Relaxed structures from a DFT study of the Σ65 (810)[001] symmetric tilt grain boundary in diamond-cubic Si

They can include metastable forms and reference structures, such as a clean host or a free molecule. Learned potentials proposed many of the starting structures, and made any amorphous part.

One form of the boundary (Si208), relaxed in r2SCAN:
208
Lattice="5.4442 0 0 2.7221 21.9464 0 0 0 35.3185" pbc="T T T"
Si 5.55 15.03 0.148
Si 4.206 2.825 0.238
Si 1.484 0.119 0.524
Si 2.783 12.357 0.474
Si 5.505 9.761 0.825
Si 6.919 19.302 0.899
Si 2.802 7.105 1.095
Si 4.212 16.557 1.311
Si 5.543 4.391 1.389
Si 2.837 1.617 1.727
Si 6.877 13.839 1.701
Si 2.855 20.855 2.003
Si 4.123 11.236 2.064
Si 1.436 8.589 2.347
Si 5.585 18.111 2.434
Si 4.186 5.938 2.582
Si 2.875 15.322 2.82
Si 1.476 3.18 2.862
Si 4.211 0.388 3.197
Si 5.489 12.729 3.288
Si 4.201 19.677 3.519
Si 2.767 10.071 3.626
Si 5.492 7.444 3.871
Si 7.002 16.884 3.891
Si 2.784 4.761 4.032
Si 5.536 1.957 4.312
Si 4.152 14.25 4.522
Si 5.63 21.106 4.721
Si 6.798 11.537 4.849
Si 2.905 18.432 5.028
Si 4.139 8.924 5.182
Si 1.442 6.249 5.329
Si 4.196 3.552 5.421
Si 5.644 15.856 5.504
Si 1.491 0.705 5.716
Si 2.699 13.032 6.049
Si 6.518 19.401 6.161
Si 4.756 17.825 6.433
Si 5.457 10.423 6.507
Si 5.49 5.005 6.733
Si 2.741 7.727 6.669
Si 2.822 2.303 6.777
Si 6.849 14.688 7.138
Si 3.33 21.569 7.578
Si 3.985 11.914 7.731
Si 1.379 9.175 8.047
Si 4.221 1.052 8.125
Si 1.425 3.697 8.086
Si 4.118 6.419 8.068
Si 7.763 19.539 8.144
Si 4.978 13.956 8.454
Si 3.093 15.567 8.627
Si 3.903 17.81 8.642
Si 5.169 21.835 9.057
Si 5.408 2.496 9.445
Si 2.706 5.107 9.426
Si 5.441 7.808 9.452
Si 2.727 10.601 9.476
Si 6.503 20.196 9.981
Si 1.229 1.002 10.637
Si 5.823 13.715 10.605
Si 3.985 3.709 10.774
Si 1.302 6.376 10.812
Si 2.179 15.3 10.779
Si 5.149 18.477 10.766
Si 4.043 9.103 10.878
Si 6.866 11.71 11.252
Si 7.955 21.313 11.507
Si 2.669 2.179 11.99
Si 3.997 14.354 11.961
Si 6.574 17.016 12.036
Si 5.411 4.923 12.143
Si 2.698 7.619 12.235
Si 5.415 10.238 12.466
Si 3.917 19.696 12.454
Si 2.687 12.745 12.992
Si 3.966 0.568 13.055
Si 1.258 3.386 13.378
Si 5.297 15.604 13.422
Si 3.998 6.124 13.56
Si 2.527 18.2 13.603
Si 1.302 8.752 13.768
Si 5.27 20.921 14.032
Si 4.085 11.302 14.151
Si 5.348 1.799 14.493
Si 6.725 14.016 14.469
Si 2.65 4.596 14.802
Si 3.913 16.76 14.897
Si 5.379 7.281 15.052
Si 6.667 19.411 15.168
Si 2.666 9.864 15.356
Si 1.242 0.207 15.571
Si 5.383 12.525 15.694
Si 3.972 3.015 15.955
Si 2.614 15.178 16.042
Si 1.255 5.76 16.282
Si 5.311 17.928 16.392
Si 4.011 8.4 16.613
Si 2.586 20.613 16.689
Si 6.764 11.052 16.905
Si 2.605 1.435 17.056
Si 4.003 13.675 17.232
Si 5.336 4.215 17.45
Si 6.682 16.373 17.544
Si 2.616 6.916 17.808
Si 3.96 19.121 17.897
Si 5.383 9.589 18.133
Si 6.682 21.827 18.183
Si 2.662 12.186 18.484
Si 1.247 2.644 18.558
Si 5.364 14.841 18.754
Si 3.954 5.39 18.97
Si 2.624 17.555 19.048
Si 1.289 8.107 19.36
Si 5.329 20.329 19.386
Si 5.311 1.091 19.662
Si 4.044 10.711 19.723
Si 6.731 13.357 20.007
Si 2.581 3.836 20.094
Si 3.98 16.008 20.242
Si 5.291 6.625 20.479
Si 6.69 18.766 20.522
Si 2.677 9.217 20.947
Si 3.955 21.558 20.856
Si 3.965 2.27 21.178
Si 5.399 11.875 21.285
Si 2.674 14.503 21.53
Si 1.164 5.062 21.55
Si 5.383 17.185 21.691
Si 2.63 19.99 21.971
Si 4.015 7.696 22.181
Si 2.537 0.841 22.38
Si 1.369 10.409 22.508
Si 5.261 3.515 22.687
Si 4.027 13.023 22.842
Si 6.724 15.697 22.988
Si 3.971 18.394 23.08
Si 2.522 6.091 23.163
Si 6.675 21.242 23.375
Si 5.468 8.914 23.708
Si 1.648 2.546 23.821
Si 3.41 4.121 24.093
Si 2.71 11.524 24.167
Si 5.426 14.22 24.328
Si 2.677 16.942 24.392
Si 5.344 19.643 24.437
Si 1.317 7.258 24.797
Si 4.836 0.377 25.237
Si 4.181 10.033 25.39
Si 6.788 12.771 25.706
Si 4.049 15.527 25.727
Si 6.741 18.249 25.745
Si 0.403 2.408 25.803
Si 3.946 20.895 25.785
Si 3.188 7.99 26.113
Si 4.264 4.136 26.302
Si 5.073 6.38 26.286
Si 2.997 0.112 26.717
Si 5.439 11.345 27.135
Si 2.726 14.138 27.111
Si 5.46 16.839 27.085
Si 2.758 19.451 27.104
Si 1.663 1.751 27.64
Si 2.343 8.231 28.264
Si 6.938 20.944 28.296
Si 3.017 3.469 28.425
Si 5.987 6.646 28.438
Si 4.182 18.238 28.434
Si 4.123 12.843 28.537
Si 6.864 15.571 28.471
Si 1.3 10.237 28.911
Si 0.212 0.633 29.167
Si 4.17 7.593 29.62
Si 5.497 19.767 29.65
Si 1.593 4.93 29.695
Si 2.756 17.023 29.802
Si 5.469 14.327 29.895
Si 4.25 2.25 30.113
Si 2.751 11.709 30.125
Si 5.479 9.202 30.652
Si 4.2 21.379 30.714
Si 6.908 18.56 31.038
Si 2.869 6.342 31.081
Si 4.168 15.823 31.219
Si 5.64 3.747 31.262
Si 6.865 13.194 31.427
Si 2.896 1.025 31.691
Si 4.081 10.644 31.81
Si 1.441 7.93 32.128
Si 2.818 20.147 32.153
Si 5.517 17.35 32.461
Si 4.253 5.186 32.556
Si 2.787 14.665 32.711
Si 1.499 2.535 32.828
Si 5.5 12.082 33.015
Si 6.924 21.739 33.23
Si 2.784 9.422 33.353
Si 4.194 18.931 33.615
Si 5.553 6.768 33.701
Si 6.911 16.186 33.942
Si 2.855 4.019 34.051
Si 5.581 1.333 34.348
Si 4.155 13.546 34.272
Si 1.402 10.894 34.564
Si 5.561 20.512 34.715
Si 4.164 8.272 34.891
Si 2.83 17.731 35.109
Si 1.484 5.573 35.204

One form of the boundary (Si204), relaxed in r2SCAN:
204
Lattice="5.4442 0 0 2.7221 21.9464 0 0 0 34.6833" pbc="T T T"
Si 4.249 2.875 0.223
Si 5.562 14.983 0.179
Si 2.81 12.368 0.499
Si 1.526 0.067 0.592
Si 5.517 9.776 0.772
Si 2.793 7.158 1.047
Si 7.001 19.221 0.99
Si 5.563 4.444 1.351
Si 4.235 16.505 1.389
Si 2.869 1.638 1.681
Si 6.902 13.845 1.759
Si 4.173 11.243 2.072
Si 2.926 20.789 2.083
Si 1.443 8.639 2.318
Si 4.179 5.972 2.521
Si 5.68 18.001 2.519
Si 1.498 3.211 2.776
Si 2.858 15.331 2.949
Si 4.232 0.39 3.135
Si 5.534 12.716 3.357
Si 2.78 10.116 3.623
Si 4.336 19.59 3.55
Si 5.492 7.466 3.803
Si 2.79 4.766 3.956
Si 5.544 1.989 4.181
Si 6.984 16.838 4.157
Si 4.15 14.198 4.594
Si 5.693 21.118 4.695
Si 1.441 11.588 4.958
Si 4.15 8.931 5.127
Si 3.071 18.396 5.091
Si 1.433 6.233 5.227
Si 4.193 3.536 5.328
Si 1.487 0.765 5.571
Si 5.569 15.682 5.763
Si 7.17 19.914 6.169
Si 2.792 13.087 6.275
Si 2.74 7.683 6.546
Si 5.475 10.403 6.477
Si 5.472 4.985 6.613
Si 2.78 2.311 6.665
Si 4.34 17.38 6.831
Si 3.061 21.533 7.193
Si 6.829 14.618 7.514
Si 6.326 18.445 7.801
Si 4.072 6.347 7.933
Si 1.375 9.082 7.909
Si 4.127 11.866 7.868
Si 4.013 0.897 7.992
Si 1.328 3.621 7.959
Si 2.489 16.666 8.183
Si 4.905 21.565 8.761
Si 5.275 2.354 9.253
Si 2.638 5.026 9.266
Si 5.408 7.735 9.285
Si 2.721 10.49 9.294
Si 5.473 13.339 9.309
Si 6.066 19.803 9.704
Si 1.068 0.796 10.378
Si 3.158 16.628 10.447
Si 3.895 3.601 10.585
Si 1.253 6.308 10.636
Si 4.02 9.039 10.682
Si 6.771 11.809 10.738
Si 4.902 18.29 11.027
Si 4.146 14.529 11.109
Si 7.75 21.075 11.176
Si 2.535 2.039 11.718
Si 5.334 4.847 11.924
Si 6.753 17.126 11.921
Si 2.662 7.577 12.021
Si 5.418 10.301 12.115
Si 2.701 12.974 12.33
Si 3.782 19.749 12.45
Si 3.893 0.473 12.756
Si 5.427 15.472 12.901
Si 1.194 3.316 13.128
Si 3.955 6.089 13.335
Si 1.267 8.796 13.466
Si 4.014 11.442 13.648
Si 2.495 18.233 13.592
Si 5.205 20.964 13.889
Si 6.792 13.978 14.053
Si 5.259 1.753 14.217
Si 2.582 4.568 14.54
Si 4.006 16.657 14.483
Si 5.355 7.306 14.768
Si 2.658 9.955 14.974
Si 6.581 19.436 15.035
Si 5.38 12.513 15.267
Si 1.178 0.256 15.382
Si 2.65 15.139 15.648
Si 3.907 3.01 15.689
Si 1.218 5.78 16.019
Si 5.278 17.836 16.092
Si 3.977 8.461 16.28
Si 7.984 20.645 16.476
Si 6.718 11.043 16.554
Si 4.016 13.641 16.849
Si 2.536 1.493 16.851
Si 5.266 4.248 17.172
Si 6.709 16.309 17.179
Si 2.604 6.963 17.521
Si 3.918 19.071 17.565
Si 5.357 9.579 17.841
Si 6.64 21.88 17.934
Si 2.65 12.17 18.114
Si 1.166 2.726 18.332
Si 5.373 14.789 18.389
Si 3.932 5.441 18.731
Si 2.603 17.502 18.692
Si 5.297 20.309 19.022
Si 1.264 8.101 19.101
Si 5.241 1.158 19.425
Si 3.993 10.703 19.414
Si 6.724 13.308 19.66
Si 2.486 3.945 19.86
Si 3.987 15.975 19.862
Si 6.668 18.735 20.118
Si 5.309 6.616 20.29
Si 3.934 21.556 20.477
Si 2.632 9.23 20.698
Si 3.831 2.356 20.892
Si 5.386 11.83 20.965
Si 2.674 14.48 21.145
Si 5.376 17.18 21.298
Si 1.182 5.108 21.498
Si 2.623 19.957 21.522
Si 4.017 7.748 21.935
Si 2.473 0.829 22.037
Si 6.726 10.358 22.299
Si 5.095 3.55 22.433
Si 4.016 13.015 22.469
Si 6.734 15.714 22.568
Si 3.974 18.41 22.67
Si 6.68 21.181 22.913
Si 2.598 6.264 23.105
Si 0.996 2.032 23.51
Si 5.375 8.859 23.616
Si 2.691 11.543 23.818
Si 5.426 14.264 23.888
Si 2.694 16.962 23.955
Si 5.387 19.636 24.007
Si 3.826 4.567 24.173
Si 5.105 0.413 24.535
Si 1.337 7.329 24.856
Si 1.841 3.501 25.143
Si 4.039 10.081 25.21
Si 6.791 12.864 25.251
Si 4.094 15.6 25.275
Si 6.838 18.326 25.301
Si 4.153 21.05 25.334
Si 5.677 5.28 25.525
Si 3.261 0.382 26.102
Si 5.446 11.457 26.636
Si 2.759 14.211 26.626
Si 5.528 16.92 26.607
Si 2.891 19.593 26.595
Si 2.693 8.607 26.651
Si 2.1 2.143 27.045
Si 7.098 21.15 27.719
Si 5.008 5.319 27.789
Si 4.271 18.346 27.926
Si 4.147 12.908 28.024
Si 6.913 15.638 27.978
Si 1.396 10.137 28.08
Si 3.264 3.656 28.368
Si 0.416 0.872 28.518
Si 4.021 7.417 28.451
Si 5.631 19.908 29.06
Si 1.414 4.821 29.263
Si 2.832 17.099 29.266
Si 5.504 14.369 29.362
Si 2.749 11.645 29.456
Si 5.465 8.973 29.671
Si 4.384 2.198 29.792
Si 4.273 21.473 30.097
Si 2.74 6.474 30.243
Si 6.973 18.631 30.47
Si 4.211 15.857 30.677
Si 6.899 13.15 30.808
Si 5.672 3.713 30.934
Si 4.152 10.505 30.99
Si 2.961 0.982 31.231
Si 1.374 7.968 31.395
Si 2.907 20.194 31.559
Si 4.16 5.289 31.825
Si 5.585 17.378 31.882
Si 2.811 14.64 32.11
Si 5.508 11.992 32.316
Si 1.585 2.51 32.377
Si 2.786 9.433 32.609
Si 6.989 21.691 32.723
Si 5.517 6.807 32.99
Si 4.26 18.936 33.03
Si 2.889 4.111 33.434
Si 6.948 16.167 33.361
Si 4.189 13.486 33.622
Si 0.182 1.302 33.817
Si 1.449 10.904 33.896
Si 4.151 8.305 34.191
Si 5.631 20.453 34.193
Si 1.458 5.637 34.521
Si 2.901 17.698 34.514

One form of the boundary (Si208), relaxed in r2SCAN:
208
Lattice="5.4442 0 0 2.7221 21.9464 0 0 0 35.2256" pbc="T T T"
Si 2.437 4.031 0.098
Si 6.584 13.462 0.224
Si 5.182 1.256 0.49
Si 3.879 10.853 0.52
Si 1.152 8.225 0.834
Si 5.195 20.425 0.846
Si 2.492 17.657 1.135
Si 3.845 5.57 1.212
Si 5.209 14.947 1.46
Si 1.107 2.81 1.616
Si 2.489 12.307 1.772
Si 3.836 0.03 1.975
Si 5.239 9.687 2.08
Si 3.796 19.232 2.299
Si 2.515 7.101 2.406
Si 6.563 16.465 2.639
Si 5.221 4.395 2.727
Si 3.832 13.79 3.003
Si 2.484 1.58 3.101
Si 6.605 11.129 3.346
Si 7.876 20.756 3.493
Si 3.887 8.579 3.669
Si 5.187 18.034 3.729
Si 1.154 5.935 3.912
Si 3.859 3.171 4.182
Si 2.436 15.276 4.206
Si 5.16 12.559 4.527
Si 1.13 0.329 4.591
Si 2.55 10.058 4.97
Si 6.467 19.54 4.985
Si 5.294 7.448 5.195
Si 3.83 16.883 5.218
Si 2.568 4.751 5.355
Si 5.26 1.962 5.609
Si 6.494 14.008 5.713
Si 5.096 21.048 6.2
Si 3.896 11.542 6.284
Si 2.396 18.306 6.433
Si 1.199 8.927 6.531
Si 3.921 6.234 6.641
Si 1.158 3.548 6.745
Si 5.087 15.591 6.686
Si 3.833 0.779 7.009
Si 2.395 13.019 7.452
Si 3.53 19.875 7.728
Si 6.863 16.638 7.779
Si 5.34 10.43 7.899
Si 5.353 5.019 8.043
Si 2.641 7.708 7.974
Si 2.582 2.362 8.103
Si 3.303 15.05 8.182
Si 7.706 21.603 8.657
Si 6.754 11.882 9.324
Si 1.347 0.969 9.446
Si 4.063 3.664 9.405
Si 1.335 6.37 9.381
Si 4.046 9.09 9.356
Si 5.621 17.064 9.696
Si 3.86 18.706 9.763
Si 4.411 15.125 10.279
Si 5.908 21.704 10.286
Si 5.576 2.443 10.734
Si 2.793 5.084 10.737
Si 5.492 7.779 10.757
Si 2.776 10.528 10.777
Si 7.387 17.784 10.972
Si 5.658 13.269 11.098
Si 4.606 20.168 11.409
Si 4.307 0.952 11.905
Si 3.049 16.004 11.972
Si 1.534 3.676 12.079
Si 4.208 6.35 12.119
Si 1.479 9.063 12.173
Si 4.227 11.756 12.344
Si 5.947 18.717 12.589
Si 3.073 21.349 12.844
Si 7.005 14.397 12.865
Si 2.901 2.175 13.278
Si 5.578 4.922 13.442
Si 2.845 7.619 13.535
Si 4.438 17.133 13.524
Si 5.585 10.282 13.69
Si 2.947 12.893 14.034
Si 7.186 19.898 14.103
Si 1.606 0.617 14.397
Si 5.741 15.529 14.569
Si 4.301 3.394 14.682
Si 1.549 6.134 14.854
Si 4.266 8.8 15.015
Si 3.081 18.285 15.099
Si 1.548 11.416 15.268
Si 5.734 21.061 15.526
Si 4.292 14.037 15.671
Si 5.667 1.849 15.839
Si 2.912 4.625 16.094
Si 7.081 16.737 16.138
Si 5.627 7.333 16.323
Si 2.915 9.958 16.559
Si 4.383 19.485 16.629
Si 5.664 12.555 16.88
Si 4.337 0.314 17.006
Si 1.611 3.071 17.291
Si 2.977 15.205 17.274
Si 4.305 5.813 17.56
Si 5.729 17.916 17.711
Si 1.582 8.485 17.836
Si 4.287 11.094 18.133
Si 2.984 20.69 18.103
Si 7.014 13.721 18.447
Si 2.972 1.522 18.458
Si 5.674 4.289 18.748
Si 4.322 16.377 18.825
Si 2.957 6.999 19.073
Si 7.06 19.136 19.229
Si 5.677 9.639 19.385
Si 4.33 21.916 19.588
Si 2.927 12.259 19.693
Si 4.37 2.715 19.911
Si 5.652 14.845 20.019
Si 1.603 5.482 20.252
Si 2.945 17.552 20.34
Si 4.335 8.156 20.616
Si 5.682 20.367 20.714
Si 1.562 10.817 20.959
Si 0.29 1.19 21.106
Si 2.979 3.912 21.342
Si 4.279 13.367 21.282
Si 7.013 16.012 21.525
Si 5.731 6.67 21.819
Si 4.307 18.775 21.794
Si 3.006 9.388 22.14
Si 7.036 21.618 22.204
Si 1.699 2.407 22.598
Si 5.616 11.889 22.583
Si 4.336 5.064 22.831
Si 2.872 14.498 22.808
Si 5.599 17.196 22.967
Si 2.906 19.984 23.222
Si 1.673 7.939 23.326
Si 3.07 0.899 23.813
Si 4.27 10.404 23.897
Si 5.77 3.64 24.046
Si 6.967 13.019 24.144
Si 3.08 6.356 24.299
Si 4.246 15.712 24.254
Si 7.008 18.398 24.358
Si 4.333 21.168 24.622
Si 5.771 8.928 25.065
Si 4.636 2.072 25.341
Si 1.303 5.308 25.392
Si 2.827 11.516 25.512
Si 5.525 14.239 25.587
Si 2.814 16.927 25.656
Si 5.585 19.585 25.716
Si 4.864 6.897 25.795
Si 0.46 0.343 26.27
Si 1.412 10.064 26.937
Si 4.12 12.856 26.969
Si 6.831 15.576 26.994
Si 4.103 18.283 27.018
Si 6.819 20.978 27.059
Si 2.545 4.883 27.309
Si 4.306 3.24 27.376
Si 2.258 0.242 27.899
Si 3.756 6.822 27.892
Si 5.374 16.863 28.35
Si 2.591 19.503 28.346
Si 5.39 11.418 28.39
Si 2.675 14.168 28.369
Si 0.78 4.163 28.585
Si 2.508 8.678 28.711
Si 3.56 1.778 29.022
Si 3.859 20.994 29.517
Si 5.118 5.942 29.585
Si 3.958 15.596 29.732
Si 6.632 18.27 29.692
Si 6.687 12.883 29.786
Si 3.939 10.19 29.957
Si 2.219 3.23 30.201
Si 5.093 0.597 30.457
Si 1.161 7.55 30.478
Si 5.265 19.771 30.891
Si 3.729 4.814 31.137
Si 5.322 14.327 31.148
Si 2.589 17.024 31.055
Si 2.582 11.665 31.303
Si 5.219 9.053 31.647
Si 0.98 2.048 31.716
Si 6.56 21.33 32.01
Si 2.425 6.417 32.181
Si 3.865 18.552 32.295
Si 6.617 15.812 32.467
Si 3.9 13.146 32.628
Si 5.085 3.662 32.712
Si 6.618 10.53 32.881
Si 2.432 0.886 33.139
Si 3.874 7.909 33.284
Si 2.499 20.098 33.452
Si 5.255 17.321 33.707
Si 1.085 5.209 33.751
Si 2.539 14.614 33.936
Si 3.784 2.461 34.241
Si 5.251 11.988 34.172
Si 2.503 9.391 34.492
Si 3.829 21.633 34.619
Si 5.189 6.742 34.887
Si 6.555 18.876 34.904
Si 3.861 16.133 35.173

The cleaved cell (Si208, net moment 2 μB), relaxed in r2SCAN:
208
Lattice="5.4442 0 0 2.7221 21.9464 0 0 0 48.3185" pbc="T T F"
Si 2.095 10.027 6.683
Si 5.966 8.32 6.931
Si 0.456 1.191 7.226
Si 4.409 2.93 7.348
Si 5.916 13.792 7.259
Si 1.37 6.27 7.385
Si 2.072 15.426 7.496
Si 3.929 9.044 7.752
Si 5.947 19.336 7.754
Si 6.742 11.75 8.071
Si 7.72 21.089 8.088
Si 2.473 1.957 8.274
Si 4.001 14.472 8.416
Si 5.371 4.756 8.541
Si 6.688 17.265 8.706
Si 2.688 7.435 8.957
Si 4.048 19.889 9.102
Si 5.328 10.262 9.279
Si 3.844 0.535 9.585
Si 2.733 12.854 9.607
Si 1.287 3.308 9.812
Si 5.312 15.731 9.94
Si 4.035 5.927 10.129
Si 2.724 18.276 10.253
Si 1.308 8.708 10.433
Si 5.261 20.995 10.786
Si 4.016 11.373 10.891
Si 5.306 1.796 10.968
Si 6.731 14.118 11.042
Si 2.639 4.477 11.353
Si 5.373 7.189 11.624
Si 3.991 16.786 11.551
Si 6.728 19.442 11.779
Si 2.63 9.862 12.026
Si 1.178 0.274 12.215
Si 5.414 12.596 12.322
Si 3.984 2.967 12.527
Si 2.627 15.226 12.657
Si 1.274 5.698 12.847
Si 5.391 17.949 13.024
Si 4.014 8.358 13.193
Si 2.588 20.64 13.333
Si 6.746 11.077 13.546
Si 2.595 1.45 13.676
Si 4.011 13.714 13.854
Si 5.333 4.191 14.029
Si 6.72 16.395 14.192
Si 2.615 6.882 14.386
Si 3.994 19.142 14.507
Si 5.372 9.572 14.728
Si 6.664 21.835 14.811
Si 2.677 12.2 15.1
Si 1.252 2.66 15.178
Si 5.38 14.864 15.382
Si 3.964 5.378 15.56
Si 2.663 17.578 15.678
Si 1.296 8.093 15.943
Si 5.336 20.337 16.023
Si 5.312 1.103 16.273
Si 4.045 10.701 16.326
Si 6.742 13.365 16.623
Si 2.585 3.848 16.708
Si 4.001 16.024 16.874
Si 5.296 6.621 17.071
Si 6.71 18.778 17.145
Si 2.676 9.208 17.543
Si 3.953 21.571 17.476
Si 3.97 2.283 17.792
Si 5.409 11.869 17.887
Si 2.686 14.511 18.147
Si 1.171 5.074 18.162
Si 5.405 17.196 18.318
Si 2.639 20.003 18.598
Si 4.022 7.695 18.779
Si 2.541 0.854 18.994
Si 1.375 10.403 19.112
Si 5.268 3.526 19.301
Si 4.039 13.021 19.447
Si 6.739 15.702 19.609
Si 3.985 18.406 19.699
Si 2.53 6.099 19.774
Si 6.68 21.257 19.992
Si 5.474 8.912 20.315
Si 1.655 2.558 20.435
Si 3.418 4.132 20.708
Si 2.72 11.521 20.77
Si 5.436 14.22 20.938
Si 2.69 16.951 21.008
Si 5.352 19.659 21.055
Si 1.329 7.263 21.412
Si 4.842 0.398 21.85
Si 4.19 10.032 21.998
Si 6.8 12.769 22.313
Si 4.061 15.532 22.336
Si 0.413 2.425 22.419
Si 6.752 18.262 22.355
Si 3.951 20.914 22.398
Si 3.202 7.992 22.731
Si 4.27 4.146 22.919
Si 5.089 6.383 22.904
Si 3.003 0.134 23.327
Si 5.453 11.341 23.743
Si 2.736 14.14 23.716
Si 5.469 16.852 23.69
Si 2.763 19.47 23.714
Si 1.67 1.768 24.259
Si 2.362 8.22 24.885
Si 6.943 20.966 24.906
Si 4.191 18.257 25.036
Si 3.029 3.477 25.052
Si 6.004 6.637 25.059
Si 4.136 12.843 25.14
Si 6.875 15.582 25.07
Si 1.313 10.225 25.523
Si 0.217 0.652 25.783
Si 4.186 7.577 26.245
Si 1.604 4.926 26.328
Si 5.496 19.795 26.255
Si 2.759 17.045 26.397
Si 5.478 14.338 26.489
Si 4.257 2.259 26.747
Si 2.765 11.701 26.727
Si 5.503 9.184 27.271
Si 4.202 21.403 27.333
Si 6.915 18.592 27.631
Si 2.892 6.325 27.714
Si 4.178 15.847 27.805
Si 5.653 3.744 27.903
Si 6.879 13.2 28.011
Si 2.897 1.04 28.329
Si 4.095 10.627 28.412
Si 1.462 7.903 28.758
Si 2.807 20.182 28.765
Si 5.512 17.392 29.044
Si 4.264 5.167 29.205
Si 2.793 14.688 29.285
Si 1.504 2.541 29.484
Si 5.515 12.08 29.589
Si 6.919 21.761 29.878
Si 2.819 9.389 29.967
Si 4.195 18.978 30.212
Si 5.589 6.728 30.345
Si 6.92 16.232 30.498
Si 2.875 4.002 30.721
Si 4.173 13.564 30.825
Si 5.575 1.35 31.012
Si 1.42 10.877 31.123
Si 5.532 20.553 31.364
Si 4.198 8.224 31.518
Si 2.815 17.787 31.682
Si 1.5 5.532 31.885
Si 5.552 15.082 32
Si 4.204 2.814 32.261
Si 2.797 12.357 32.316
Si 1.462 0.16 32.532
Si 5.562 9.727 32.716
Si 6.909 19.34 32.838
Si 2.863 7.042 33.068
Si 4.213 16.618 33.166
Si 5.575 4.34 33.427
Si 6.903 13.881 33.5
Si 2.819 1.637 33.785
Si 4.152 11.221 33.874
Si 2.784 20.916 33.989
Si 1.505 8.559 34.252
Si 5.558 18.15 34.351
Si 4.214 5.861 34.611
Si 2.879 15.371 34.632
Si 1.461 3.158 34.996
Si 5.487 12.772 35.017
Si 4.153 0.41 35.295
Si 4.174 19.742 35.436
Si 2.867 10.061 35.477
Si 5.603 7.378 35.779
Si 6.971 16.864 35.762
Si 2.843 4.71 36.164
Si 4.184 14.299 36.284
Si 5.505 1.919 36.49
Si 6.853 11.618 36.499
Si 2.858 18.44 36.833
Si 5.49 21.148 36.804
Si 4.3 8.892 37.016
Si 1.52 6.287 37.366
Si 5.656 15.799 37.409
Si 4.181 3.487 37.673
Si 2.711 13.118 37.722
Si 1.343 0.652 38.033
Si 6.49 19.376 38.022
Si 5.646 10.495 38.166
Si 4.691 17.786 38.161
Si 2.897 7.836 38.609
Si 5.562 5.064 38.831
Si 2.714 2.252 39.122
Si 6.838 14.58 39.09
Si 3.887 11.721 39.184
Si 2.103 9.925 39.504
Si 3.051 21.67 40.036
Si 4.23 6.538 40.09
Si 4.784 13.788 40.082
Si 7.558 19.475 40.123
Si 3.292 15.495 40.222
Si 3.832 17.852 40.331
Si 1.265 3.716 40.382
Si 3.926 1.032 40.734
Si 3.297 4.671 40.988
Si 5.458 19.453 41.091
Si 4.869 21.581 41.539
Si 4.808 3.033 41.636
